Relaxed surfaces of RhIrP (P4/nmm)

Miller indices refer to the conventional cell with roughly a = 3.9 Å, c = 5.5 Å. A slab's termination, or an adsorbate's site, needn't be the most stable one. Unless it was free, the lattice is the bulk crystal's, which may come from another functional.

A (001) slab (12 Ir, 12 P and 12 Rh atoms), relaxed in r2SCAN with the first 14 atoms held:
36
Lattice="5.5299 0 0 0 5.5299 0 0 0 30.9265" pbc="T T F"
P 1.382 1.382 12.699
P 4.147 4.147 12.699
Ir 0 0 14.07
Ir 2.765 0 14.07
Ir 0 2.765 14.07
Ir 2.765 2.765 14.07
P 4.147 1.382 15.442
P 1.382 4.147 15.442
Rh 0 0 16.835
Rh 2.765 0 16.835
Rh 0 2.765 16.835
Rh 2.765 2.765 16.835
P 1.382 1.382 18.228
P 4.147 4.147 18.228
P 4.147 4.147 7.482
Ir 0.034 0.034 8.588
Ir 2.731 0.034 8.588
Ir 0.034 2.731 8.588
Ir 2.731 2.731 8.588
P 4.147 1.382 9.899
P 1.382 4.147 9.899
Rh 2.769 2.769 11.323
Rh 5.526 2.769 11.323
Rh 2.769 5.526 11.323
Rh 5.526 5.526 11.323
Ir 0.003 0.003 19.588
Ir 2.762 0.003 19.588
Ir 0.003 2.762 19.588
Ir 2.762 2.762 19.588
P 4.147 1.382 20.984
P 1.382 4.147 20.984
Rh 2.788 2.788 22.32
Rh 5.507 2.788 22.32
Rh 2.788 5.507 22.32
Rh 5.507 5.507 22.32
P 1.382 1.382 23.368

A (001) slab (12 Ir, 12 P and 12 Rh atoms), relaxed in r2SCAN with the first 12 atoms held:
36
Lattice="5.5299 0 0 0 5.5299 0 0 0 29.5336" pbc="T T F"
Rh 0 0 12.699
Rh 2.765 0 12.699
Rh 0 2.765 12.699
Rh 2.765 2.765 12.699
P 1.382 1.382 14.092
P 4.147 4.147 14.092
Ir 0 0 15.463
Ir 2.765 0 15.463
Ir 0 2.765 15.463
Ir 2.765 2.765 15.463
P 4.147 1.382 16.835
P 1.382 4.147 16.835
Rh 3.075 0.31 7.292
Rh 5.22 2.455 7.292
Rh 2.455 3.075 7.292
Rh 0.31 5.22 7.292
P 1.382 1.382 8.543
P 4.147 4.147 8.543
Ir 2.768 0.003 9.95
Ir 2.762 2.768 9.95
Ir 5.527 2.762 9.95
Ir 0.003 5.527 9.95
P 4.147 1.382 11.314
P 1.382 4.147 11.314
Rh 0 0 18.229
Rh 2.765 0 18.229
Rh 0 2.765 18.229
Rh 2.765 2.765 18.229
P 1.382 1.382 19.618
P 4.147 4.147 19.618
Ir 0 0 21.017
Ir 2.765 0 21.017
Ir 0 2.765 21.017
Ir 2.765 2.765 21.017
P 4.147 1.382 22.246
P 1.382 4.147 22.246

A (100) slab (8 Ir, 8 P and 8 Rh atoms), relaxed in r2SCAN:
24
Lattice="3.9102 0 0 0 5.5288 0 0 0 28.0259" pbc="T T F"
P 1.955 1.363 7.209
Ir 0 2.688 7.246
Rh 0 5.457 7.205
Rh 1.955 0.006 9.132
Ir 1.955 2.765 9.136
P 0 4.137 9.111
Rh 0 0.004 11.072
P 1.955 1.397 11.085
Ir 0 2.774 11.068
Rh 1.955 0 13.033
Ir 1.955 2.762 13.032
P 0 4.133 13.035
Rh 0 0 14.993
P 1.955 1.396 14.991
Ir 0 2.767 14.994
P 0 4.132 16.941
Ir 1.955 2.755 16.958
Rh 1.955 5.525 16.954
P 1.955 1.391 18.915
Ir 0 2.764 18.89
Rh 0 5.523 18.894
Rh 1.955 0.072 20.821
Ir 1.955 2.841 20.78
P 0 4.166 20.817

A (110) slab (10 Ir, 10 P and 10 Rh atoms), relaxed in r2SCAN:
30
Lattice="5.5288 0 0 0 5.5299 0 0 0 28.1648" pbc="T T F"
P 4.101 1.382 7.528
Rh 0.007 2.788 8.596
Ir 2.714 2.801 8.612
Rh 0.007 5.506 8.596
Ir 2.714 5.494 8.612
P 1.361 1.382 9.922
P 4.136 4.147 9.924
Ir 2.763 0.006 11.336
Rh 5.522 0.002 11.335
Ir 2.763 2.759 11.336
Rh 5.522 2.763 11.335
P 4.135 1.382 12.703
P 1.398 4.147 12.701
Rh 0 2.767 14.082
Ir 2.764 2.766 14.082
Rh 0 5.528 14.082
Ir 2.764 5.529 14.082
P 1.394 1.382 15.461
P 4.13 4.147 15.464
Rh 0.007 0.002 16.829
Ir 2.766 0.006 16.829
Rh 0.007 2.763 16.829
Ir 2.766 2.759 16.829
P 4.168 1.382 18.242
P 1.393 4.147 18.241
Ir 2.815 2.801 19.553
Rh 5.522 2.788 19.569
Ir 2.815 5.494 19.553
Rh 5.522 5.506 19.569
P 1.428 1.382 20.637

A (101) slab (10 Ir, 10 P and 10 Rh atoms), relaxed in r2SCAN:
30
Lattice="3.9102 0 0 0 6.7719 0 0 0 28.7062" pbc="T T F"
Rh 0 4.504 7.237
Ir 1.955 1.151 7.276
P 0 2.259 7.965
P 1.955 5.653 7.979
Rh 1.955 3.402 8.786
Ir 0 6.767 8.773
Rh 0 2.256 10.35
Ir 1.955 5.65 10.355
P 1.955 3.399 11.171
P 0 6.763 11.157
Rh 1.955 1.133 11.948
Ir 0 4.513 11.946
Rh 0 6.769 13.547
Ir 1.955 3.385 13.551
P 0 4.502 14.344
P 1.955 1.137 14.362
Ir 0 2.254 15.155
Rh 1.955 5.642 15.159
Ir 1.955 1.127 16.76
Rh 0 4.506 16.758
P 0 2.24 17.535
P 1.955 5.648 17.549
Rh 1.955 3.384 18.356
Ir 0 6.761 18.351
Rh 0 2.238 19.92
Ir 1.955 5.644 19.933
P 1.955 3.381 20.741
P 0 6.758 20.728
Ir 0 4.488 21.43
Rh 1.955 1.135 21.47

A (112) slab (12 Ir, 12 P and 12 Rh atoms), relaxed in r2SCAN:
36
Lattice="5.5299 0 0 0 7.8197 0 0 0 24.1299" pbc="T T F"
Ir 0.012 0.021 7.241
Ir 2.753 0.021 7.241
P 4.147 1.931 7.235
Rh 2.775 3.889 7.238
Rh 5.52 3.889 7.238
P 4.147 5.894 7.21
P 1.382 3.918 9.122
Ir 2.767 5.863 9.137
Ir 5.528 5.863 9.137
P 1.382 7.812 9.134
Rh 2.766 1.955 9.163
Rh 5.528 1.955 9.163
P 4.147 1.964 11.111
Ir 0.002 3.912 11.085
Ir 2.763 3.912 11.085
P 4.147 5.854 11.076
Rh 0.002 7.816 11.09
Rh 2.763 7.816 11.09
Ir 2.767 1.95 13.045
Ir 5.528 1.95 13.045
P 1.382 3.897 13.019
Rh 2.767 5.866 13.04
Rh 5.528 5.866 13.04
P 1.382 0.007 13.054
P 4.147 1.944 15.008
Rh 0.001 3.906 14.967
Rh 2.764 3.906 14.967
P 4.147 5.869 14.996
Ir 0.002 7.818 14.993
Ir 2.763 7.818 14.993
Rh 0.01 1.972 16.892
Rh 2.755 1.972 16.892
P 1.382 3.93 16.895
Ir 2.777 5.841 16.889
Ir 5.518 5.841 16.889
P 1.382 7.787 16.92

A (111) slab (20 Ir, 20 P and 20 Rh atoms), relaxed in r2SCAN:
60
Lattice="6.7719 0 0 2.2561 10.0959 0 0 0 26.7048" pbc="T T F"
Rh 6.411 1.355 7.719
Rh 4.153 6.403 7.719
P 4.353 0.434 7.871
P 2.095 5.482 7.871
Ir 2.198 1.007 8.454
Ir 1.087 3.493 8.455
Ir 6.712 6.055 8.454
Ir 5.601 8.541 8.455
P 5.669 4.051 9.053
P 3.411 9.099 9.053
Rh 4.546 2.034 9.608
Rh 3.417 4.559 9.608
Rh 2.288 7.082 9.608
Rh 7.931 9.607 9.608
P 2.276 2.533 10.248
P 6.79 7.581 10.248
Ir 1.113 0.499 10.903
Ir 6.756 3.022 10.903
Ir 5.627 5.547 10.903
Ir 4.498 8.07 10.903
P 5.638 1.008 11.513
P 3.38 6.056 11.513
Rh 3.377 1.515 12.106
Rh 2.251 4.032 12.106
Rh 7.891 6.563 12.106
Rh 6.765 9.08 12.106
P 6.758 4.538 12.731
P 4.501 9.586 12.731
Ir 6.771 0 13.352
Ir 5.642 2.523 13.352
Ir 4.513 5.048 13.352
Ir 3.384 7.571 13.352
P 3.397 3.034 13.974
P 7.911 8.082 13.974
Rh 2.264 1.009 14.598
Rh 1.132 3.539 14.599
Rh 6.778 6.057 14.598
Rh 5.646 8.587 14.599
P 6.775 1.515 15.192
P 4.517 6.563 15.192
Ir 4.528 2.024 15.802
Ir 3.399 4.549 15.802
Ir 2.271 7.072 15.802
Ir 7.913 9.597 15.802
P 7.879 5.038 16.457
P 5.621 10.086 16.457
Rh 1.095 0.489 17.097
Rh 6.738 3.012 17.097
Rh 5.609 5.537 17.097
Rh 4.48 8.06 17.097
P 4.486 3.52 17.652
P 2.228 8.568 17.652
Ir 2.296 4.079 18.25
Ir 6.81 9.127 18.25
Ir 3.443 1.516 18.25
Ir 7.957 6.564 18.25
P 1.288 2.089 18.834
P 5.802 7.137 18.834
Rh 6.002 1.168 18.986
Rh 3.744 6.216 18.986

A (113) slab (28 Ir, 28 P and 28 Rh atoms), relaxed in r2SCAN:
84
Lattice="10.345 0 0 -2.956 10.6575 0 0 0 25.0746" pbc="T T F"
P 1.678 1.815 7.706
P 0.2 7.144 7.706
Ir 3.792 0.939 7.965
Ir 2.314 6.267 7.965
Rh 9.933 0.847 8.068
Ir 3.014 3.667 8.051
Rh 8.455 6.176 8.068
Ir 1.536 8.996 8.051
P 5.15 2.745 8.368
P 3.672 8.074 8.368
Rh 7.422 2.016 8.707
Rh 6.435 4.607 8.692
Rh 5.944 7.345 8.707
Rh 4.957 9.935 8.692
P 8.766 3.923 8.907
P 7.288 9.252 8.907
Ir 0.616 3.091 9.393
Ir -0.862 8.42 9.393
Ir 1.635 0.452 9.632
Ir 0.157 5.78 9.632
P 2.269 4.854 9.899
P 0.791 10.183 9.899
Rh 5.202 1.351 10.261
Rh 4.434 3.986 10.332
Rh 3.724 6.68 10.261
Rh 2.956 9.315 10.332
P 7.371 0.591 10.605
P 5.893 5.919 10.605
Ir 8.124 5.134 10.812
Ir 6.646 10.462 10.812
Ir 8.849 2.466 10.988
Ir 7.371 7.795 10.988
P 0.713 1.679 11.379
P -0.765 7.008 11.379
Rh 2.198 3.453 11.773
Rh 0.72 8.782 11.773
Rh 3.041 0.817 11.892
Rh 1.563 6.145 11.892
P 4.451 2.64 12.253
P 2.973 7.969 12.253
Ir 6.62 1.829 12.546
Ir 5.94 4.524 12.529
Ir 5.142 7.158 12.546
Ir 4.462 9.852 12.529
P 8.109 3.713 12.822
P 6.631 9.042 12.822
Rh 0.652 0.208 13.182
Rh -0.826 5.536 13.182
Rh 0.017 2.9 13.301
Rh -1.461 8.229 13.301
P 1.502 4.674 13.696
P 0.024 10.002 13.696
Ir 3.711 3.887 14.087
Ir 2.233 9.215 14.087
Ir 4.435 1.219 14.263
Ir 2.957 6.548 14.263
P 6.666 0.434 14.469
P 5.188 5.762 14.469
Rh 8.126 2.367 14.742
Rh 6.648 7.696 14.742
Rh 7.358 5.002 14.813
Rh 5.88 10.331 14.813
P -0.054 1.499 15.176
P -1.532 6.828 15.176
Ir 2.058 0.573 15.443
Ir 0.58 5.901 15.443
Ir 1.599 3.262 15.682
Ir 0.121 8.59 15.682
P 3.793 2.43 16.167
P 2.315 7.758 16.167
Rh 6.124 1.746 16.383
Rh 5.138 4.337 16.368
Rh 4.646 7.075 16.383
Rh 3.66 9.665 16.368
P 7.409 3.608 16.707
P 5.931 8.937 16.707
Rh 4.105 0.177 17.007
Ir 9.545 2.686 17.024
Rh 2.627 5.506 17.007
Ir 8.067 8.014 17.024
Ir 10.246 0.086 17.109
Ir 8.768 5.414 17.109
P 0.537 4.538 17.369
P -0.941 9.867 17.369

A (201) slab (12 Ir, 12 P and 12 Rh atoms), relaxed in r2SCAN:
36
Lattice="3.9102 0 0 0 11.7287 0 0 0 25.3996" pbc="T T F"
Ir 1.955 1.963 7.326
P 0 3.201 7.71
Rh 0 10.451 8.144
Rh 1.955 4.584 8.152
P 1.955 11.727 8.599
Ir 1.955 7.2 9.037
Ir 0 1.276 9.082
P 0 8.483 9.438
Rh 1.955 9.783 9.94
Rh 0 3.898 9.955
P 1.955 5.234 10.367
Ir 0 6.518 10.821
Ir 1.955 0.641 10.9
P 0 1.936 11.348
Rh 1.955 3.262 11.782
Rh 0 9.104 11.766
P 1.955 10.43 12.262
Ir 1.955 5.882 12.659
Ir 0 11.709 12.741
P 0 7.161 13.137
Rh 0 2.6 13.617
Rh 1.955 8.487 13.633
P 1.955 3.927 14.052
Ir 0 5.222 14.5
Ir 1.955 11.073 14.578
P 0 0.628 15.032
Rh 1.955 1.965 15.444
Rh 0 7.808 15.46
P 1.955 9.108 15.961
Ir 1.955 4.587 16.318
Ir 0 10.391 16.362
P 0 5.864 16.8
Rh 0 1.278 17.248
Rh 1.955 7.14 17.255
P 1.955 2.661 17.69
Ir 0 3.9 18.073

A (210) slab (12 Ir, 12 P and 12 Rh atoms), relaxed in r2SCAN:
36
Lattice="5.5288 0 0 0 8.7436 0 0 0 23.9579" pbc="T T F"
Rh 5.442 5.178 7.333
P 4.089 0.688 7.376
Ir 2.744 5.254 7.383
P 1.359 3.572 8.102
Ir 2.695 7.795 8.07
Rh 5.527 7.815 8.07
Ir 2.698 1.782 8.819
Rh 5.5 1.783 8.828
P 4.158 6.11 8.981
P 1.363 0.025 9.74
Ir 2.767 4.326 9.87
Rh 5.524 4.335 9.873
P 4.127 2.594 10.656
Rh 0.009 6.99 10.684
Ir 2.764 6.985 10.682
Rh 0.003 0.89 11.493
Ir 2.752 0.887 11.485
P 1.396 5.227 11.578
P 4.132 7.888 12.38
Ir 2.776 3.485 12.473
Rh 5.526 3.482 12.465
P 1.401 1.778 13.302
Ir 2.765 6.13 13.276
Rh 5.52 6.126 13.274
Rh 0.004 0.036 14.085
Ir 2.762 0.046 14.088
P 4.166 4.347 14.218
P 1.37 7.005 14.976
Rh 0.029 2.589 15.13
Ir 2.831 2.59 15.139
P 4.169 0.8 15.856
Rh 0.002 5.3 15.888
Ir 2.834 5.32 15.888
P 1.44 3.684 16.582
Rh 0.087 7.937 16.625
Ir 2.785 7.862 16.575

A (102) slab (10 Ir, 10 P and 10 Rh atoms), relaxed in r2SCAN:
30
Lattice="3.9102 0 0 0 9.5775 0 0 0 24.5154" pbc="T T F"
Rh 0 3.138 7.288
P 0 0.797 7.355
Ir 0 8.061 7.376
Ir 1.955 6.44 8.195
Rh 1.955 1.512 8.293
P 1.955 4.05 8.266
Ir 0 4.838 9.398
P 0 7.156 9.452
Rh 0 0.025 9.551
Ir 1.955 3.222 10.513
P 1.955 0.825 10.605
Rh 1.955 7.937 10.554
P 0 4.015 11.645
Ir 0 1.646 11.728
Rh 0 6.39 11.712
Rh 1.955 4.78 12.803
Ir 1.955 9.525 12.787
P 1.955 7.155 12.871
P 0 0.768 13.91
Rh 0 3.233 13.962
Ir 0 7.948 14.003
Rh 1.955 1.567 14.965
P 1.955 4.014 15.064
Ir 1.955 6.332 15.118
Rh 0 0.081 16.223
P 0 7.12 16.25
Ir 0 4.731 16.32
Ir 1.955 3.109 17.139
P 1.955 0.796 17.161
Rh 1.955 8.033 17.227
